Relaxed structures: Fddd TiSi2(001) on P-3m1 CaMg2As2(10-11)

7 cells of TiSi2(001) on 4 of CaMg2As2(10-11), with [3-10] along [2-1-1-3]; the film is strained by +1.5% and −0.2% in the plane and +0.0% along its normal. The learned potential PET-MAD placed the film on the substrate, for up to three pairs of terminations. DFT then relaxed up to 6 Å on each side of the interface, with the rest of the substrate held and the rest of the film rigid, and the same atoms of each slab alone.

The interface (48 As, 24 Ca, 48 Mg, 84 Si and 42 Ti atoms), relaxed in r2SCAN+rVV10:
246
Lattice="2.1677 8.031 0 -15.174 8.031 0 0 0 44.8" pbc="T T F"
Mg -6.505 3.81 7
Mg -2.169 3.81 7
Mg -13.008 11.841 7
Mg -8.672 11.841 7
As -8.672 5.143 7.433
As -4.336 5.143 7.433
As -0.001 5.143 7.433
As -10.84 13.174 7.433
Ca -10.839 7.335 7.8
Ca -6.504 7.335 7.8
Ca -2.168 7.335 7.8
Ca -13.007 15.366 7.8
As -2.17 1.392 7.978
As -13.008 9.423 7.978
As -8.673 9.423 7.978
As -4.337 9.423 7.978
Mg -4.337 2.651 8.796
Mg -0.001 2.651 8.796
Mg -10.84 10.682 8.796
Mg -6.504 10.682 8.796
Mg -8.672 5.541 10.052
Mg -4.336 5.541 10.052
Mg -0.001 5.541 10.052
Mg -10.839 13.572 10.052
As -10.84 6.877 10.777
As -6.505 6.877 10.777
As -2.169 6.877 10.777
As -13.008 14.908 10.777
Ca -13.007 9.048 11.061
Ca -8.671 9.048 11.061
Ca -4.336 9.048 11.061
Ca 0 9.048 11.061
As -4.336 3.16 11.375
As -0.001 3.16 11.375
As -10.839 11.191 11.375
As -6.504 11.191 11.375
Mg -6.503 4.477 12.06
Mg -2.168 4.477 12.06
Mg -13.006 12.508 12.06
Mg -8.671 12.508 12.06
Mg -10.839 7.329 13.384
Mg -6.503 7.329 13.384
Mg -2.168 7.329 13.384
Mg -13.006 15.36 13.384
As -13.006 8.637 14.107
As -8.671 8.637 14.107
As -4.335 8.637 14.107
As 0 8.637 14.107
Ca -4.335 2.765 14.382
Ca 0 2.765 14.382
Ca -10.839 10.796 14.382
Ca -6.503 10.796 14.382
As -6.503 4.924 14.656
As -2.168 4.924 14.656
As -13.006 12.955 14.656
As -8.671 12.955 14.656
Mg -8.671 6.232 15.38
Mg -4.335 6.232 15.38
Mg 0 6.232 15.38
Mg -10.839 14.263 15.38
Mg -13.006 9.084 16.703
Mg -8.671 9.084 16.703
Mg -4.335 9.084 16.703
Mg 0 9.084 16.703
As -4.335 2.362 17.427
As 0 2.362 17.427
As -10.839 10.393 17.427
As -6.503 10.393 17.427
Ca -6.503 4.52 17.701
Ca -2.168 4.52 17.701
Ca -13.006 12.551 17.701
Ca -8.671 12.551 17.701
As -8.671 6.679 17.975
As -4.335 6.679 17.975
As 0 6.679 17.975
As -10.839 14.71 17.975
Mg -10.839 7.988 18.698
Mg -6.503 7.988 18.698
Mg -2.168 7.988 18.698
Mg -13.006 16.019 18.698
Mg -4.335 2.808 20.022
Mg 0 2.808 20.022
Mg -10.839 10.839 20.022
Mg -6.503 10.839 20.022
As -6.522 4.073 20.732
As -2.169 4.142 20.666
As -12.983 12.197 20.741
As -8.668 12.155 20.774
Ca -4.36 6.231 21.002
Ca -8.67 6.251 21.012
Ca 0.002 6.314 20.981
Ca -10.825 14.349 21.027
As 0.027 0.433 21.292
As -10.862 8.425 21.318
As -6.554 8.366 21.272
As -2.164 8.409 21.261
Mg -2.175 1.733 21.95
Mg -4.361 9.621 21.906
Mg -8.688 9.717 21.957
Mg -13.014 9.828 22.025
Mg -2.215 4.646 23.222
Mg -6.55 4.473 23.294
Mg -13.034 12.831 23.316
Mg -8.668 12.671 23.358
As -0.001 6.122 23.98
As -4.398 5.684 24.166
As -10.772 14.043 24.24
Ca 0.024 0.118 24.344
As -8.614 5.712 24.321
Ca -6.548 7.791 24.332
Ca -2.227 7.898 24.301
Ca -10.82 8.005 24.41
As -2.193 2.257 24.5
As -4.477 9.818 24.469
As -8.796 10.098 24.52
As -13.144 10.42 24.582
Mg -4.55 3.149 25.009
Mg -10.885 11.556 25.047
Mg -0.158 3.741 25.051
Mg -6.577 11.255 25.054
Ti -10.433 14.395 27.145
Ti -7.876 5.349 27.2
Ti -4.311 8.843 27.205
Ti -8.965 9.9 27.194
Ti -3.036 4.167 27.274
Si -4.934 6.282 27.304
Ti 0.237 7.513 27.28
Ti -13.602 10.921 27.25
Si -1.194 2.036 27.376
Si -5.771 3.423 27.375
Si -0.392 4.909 27.402
Si -2.371 6.884 27.357
Si -9.745 7.307 27.359
Si -7.045 7.882 27.38
Si -14.475 8.31 27.38
Si -11.764 8.903 27.38
Si -1.669 9.419 27.352
Si -8.367 12.554 27.368
Si -13.041 13.623 27.392
Si -6.211 10.795 27.532
Si -10.987 11.847 27.547
Si -3.48 2.78 29.424
Ti -5.42 4.795 29.445
Si -2.78 5.529 29.437
Si -7.438 6.663 29.439
Si -9.369 8.547 29.432
Si -3.994 10.135 29.436
Si -8.674 11.245 29.426
Si -1.575 0.865 29.502
Ti -0.838 3.521 29.485
Ti -10.102 5.875 29.481
Si -0.064 6.203 29.483
Si -4.687 7.439 29.459
Si -12.116 7.719 29.451
Ti -2.042 8.159 29.538
Ti -6.687 9.327 29.477
Si -14.034 9.618 29.459
Ti -11.375 10.389 29.487
Si -5.93 12.082 29.492
Si -13.349 12.327 29.46
Si -10.592 13.152 29.489
Ti -12.601 14.989 29.524
Ti -0.198 1.266 31.601
Si -2.197 3.211 31.59
Si 0.535 3.914 31.595
Si -6.787 4.368 31.592
Si -4.074 5.072 31.583
Ti -1.444 5.862 31.595
Si -8.731 6.226 31.598
Si 1.217 6.64 31.612
Ti -6.076 7.018 31.575
Si -13.392 7.361 31.609
Si -3.421 7.802 31.608
Ti -10.726 8.155 31.571
Si -0.687 8.518 31.616
Si -8.065 8.96 31.594
Si -5.319 9.672 31.587
Si -12.727 10.092 31.601
Ti -2.661 10.455 31.586
Si -9.98 10.809 31.583
Ti -7.313 11.607 31.576
Ti -11.975 12.742 31.59
Si -9.291 13.533 31.604
Ti -2.515 1.846 33.708
Si 0.154 2.64 33.709
Si -4.491 3.787 33.709
Si -1.778 4.495 33.709
Si -9.136 4.934 33.709
Ti 0.891 5.288 33.708
Si -6.423 5.642 33.709
Ti -3.754 6.435 33.708
Si -11.068 6.789 33.709
Si -1.084 7.229 33.709
Ti -8.399 7.583 33.708
Si 1.629 7.936 33.709
Si -5.729 8.376 33.709
Ti -13.044 8.73 33.708
Si -3.016 9.084 33.709
Si -10.374 9.524 33.709
Si -7.661 10.231 33.709
Ti -4.993 11.024 33.708
Si -12.307 11.378 33.709
Ti -9.638 12.172 33.708
Si -11.613 14.113 33.709
Si -1.151 2.232 35.805
Si -5.796 3.379 35.805
Ti -3.136 4.144 35.837
Si -0.474 4.908 35.804
Ti -7.781 5.291 35.837
Si -5.119 6.056 35.804
Si -2.39 6.821 35.805
Si -9.764 7.203 35.804
Ti 0.271 7.586 35.837
Si -7.035 7.968 35.805
Si -14.409 8.35 35.804
Ti -4.375 8.733 35.837
Si -11.68 9.116 35.805
Si -1.712 9.497 35.804
Ti -9.02 9.88 35.837
Si -6.358 10.645 35.804
Ti -13.665 11.027 35.837
Si -11.003 11.792 35.804
Si -8.274 12.557 35.805
Si -12.919 13.705 35.805
Ti -10.258 14.469 35.837
Si -1.506 1.018 37.906
Si -3.526 2.684 37.91
Ti -0.814 3.573 37.924
Ti -5.459 4.72 37.924
Si -2.744 5.607 37.906
Ti -10.104 5.867 37.924
Si -0.119 6.126 37.91
Si -7.389 6.754 37.906
Si -4.764 7.274 37.91
Si -12.034 7.901 37.906
Ti -2.053 8.162 37.924
Si -9.41 8.421 37.91
Ti -6.698 9.309 37.924
Si -14.055 9.568 37.91
Si -3.983 10.196 37.906
Ti -11.343 10.456 37.924
Si -8.628 11.343 37.906
Si -6.003 11.863 37.91
Si -13.273 12.49 37.906
Si -10.648 13.01 37.91
Ti -12.582 15.045 37.924

The strained slab of Fddd TiSi2(001) alone (84 Si and 42 Ti atoms), relaxed in r2SCAN+rVV10:
126
Lattice="2.1677 8.031 0 -15.174 8.031 0 0 0 24" pbc="T T F"
Si -1.206 2.061 6.703
Si -5.851 3.208 6.703
Ti -3.152 4.135 6.718
Si -0.452 5.062 6.703
Ti -7.797 5.282 6.718
Si -5.097 6.209 6.703
Si -2.445 6.65 6.703
Si -9.742 7.356 6.703
Ti 0.255 7.577 6.718
Si -7.09 7.797 6.703
Si -14.387 8.504 6.703
Ti -4.39 8.724 6.718
Si -11.735 8.945 6.703
Si -1.691 9.651 6.703
Ti -9.036 9.871 6.718
Si -6.336 10.798 6.703
Ti -13.681 11.019 6.718
Si -10.981 11.946 6.703
Si -8.329 12.386 6.703
Si -12.974 13.534 6.703
Ti -10.274 14.461 6.718
Si -1.57 0.897 8.834
Si -3.494 2.784 8.834
Ti -0.829 3.561 8.768
Ti -5.474 4.708 8.768
Si -2.809 5.486 8.834
Ti -10.119 5.856 8.768
Si -0.087 6.226 8.834
Si -7.454 6.633 8.834
Si -4.732 7.373 8.834
Si -12.099 7.78 8.834
Ti -2.067 8.15 8.768
Si -9.377 8.52 8.834
Ti -6.712 9.297 8.768
Si -14.023 9.668 8.834
Si -4.047 10.075 8.834
Ti -11.357 10.445 8.768
Si -8.692 11.222 8.834
Si -5.971 11.962 8.834
Si -13.338 12.369 8.834
Si -10.616 13.109 8.834
Ti -12.596 15.034 8.768
Ti -0.209 1.267 10.938
Si -2.181 3.209 10.933
Si 0.524 3.913 10.933
Si -6.826 4.356 10.933
Si -4.122 5.06 10.933
Ti -1.448 5.856 10.938
Si -8.767 6.207 10.933
Si 1.225 6.651 10.933
Ti -6.093 7.003 10.938
Si -13.412 7.355 10.933
Si -3.42 7.798 10.933
Ti -10.738 8.15 10.938
Si -0.715 8.502 10.933
Si -8.065 8.945 10.933
Si -5.36 9.649 10.933
Si -12.71 10.093 10.933
Ti -2.687 10.445 10.938
Si -10.005 10.796 10.933
Ti -7.332 11.592 10.938
Ti -11.977 12.739 10.938
Si -9.303 13.535 10.933
Ti -2.531 1.84 13.046
Si 0.139 2.633 13.047
Si -4.507 3.781 13.047
Si -1.794 4.488 13.047
Si -9.152 4.928 13.047
Ti 0.875 5.282 13.046
Si -6.439 5.635 13.047
Ti -3.77 6.429 13.046
Si -11.084 6.783 13.047
Si -1.1 7.222 13.047
Ti -8.415 7.576 13.046
Si 1.613 7.93 13.047
Si -5.745 8.37 13.047
Ti -13.06 8.723 13.046
Si -3.032 9.077 13.047
Si -10.39 9.517 13.047
Si -7.677 10.225 13.047
Ti -5.009 11.018 13.046
Si -12.322 11.372 13.047
Ti -9.654 12.165 13.046
Si -11.629 14.106 13.047
Si -1.167 2.225 15.143
Si -5.812 3.373 15.143
Si -0.49 4.902 15.142
Si -5.135 6.049 15.142
Si -2.406 6.814 15.143
Si -9.78 7.196 15.142
Si -7.051 7.962 15.143
Si -14.425 8.344 15.142
Si -11.696 9.109 15.143
Si -1.728 9.491 15.142
Si -6.373 10.638 15.142
Si -11.018 11.786 15.142
Si -8.29 12.551 15.143
Si -12.935 13.698 15.143
Ti -3.152 4.137 15.175
Ti -7.797 5.285 15.175
Ti 0.255 7.579 15.175
Ti -4.391 8.726 15.175
Ti -9.036 9.874 15.175
Ti -13.681 11.021 15.175
Ti -10.274 14.463 15.175
Si -1.521 1.011 17.244
Si -3.542 2.678 17.248
Si -2.76 5.6 17.244
Si -0.135 6.12 17.248
Si -7.405 6.747 17.244
Si -4.78 7.267 17.248
Si -12.05 7.895 17.244
Si -9.425 8.414 17.248
Si -14.071 9.562 17.248
Si -3.999 10.189 17.244
Si -8.644 11.336 17.244
Si -6.019 11.856 17.248
Si -13.289 12.484 17.244
Si -10.664 13.004 17.248
Ti -0.83 3.566 17.262
Ti -5.475 4.713 17.262
Ti -10.12 5.861 17.262
Ti -2.069 8.155 17.262
Ti -6.714 9.303 17.262
Ti -11.359 10.45 17.262
Ti -12.598 15.039 17.262
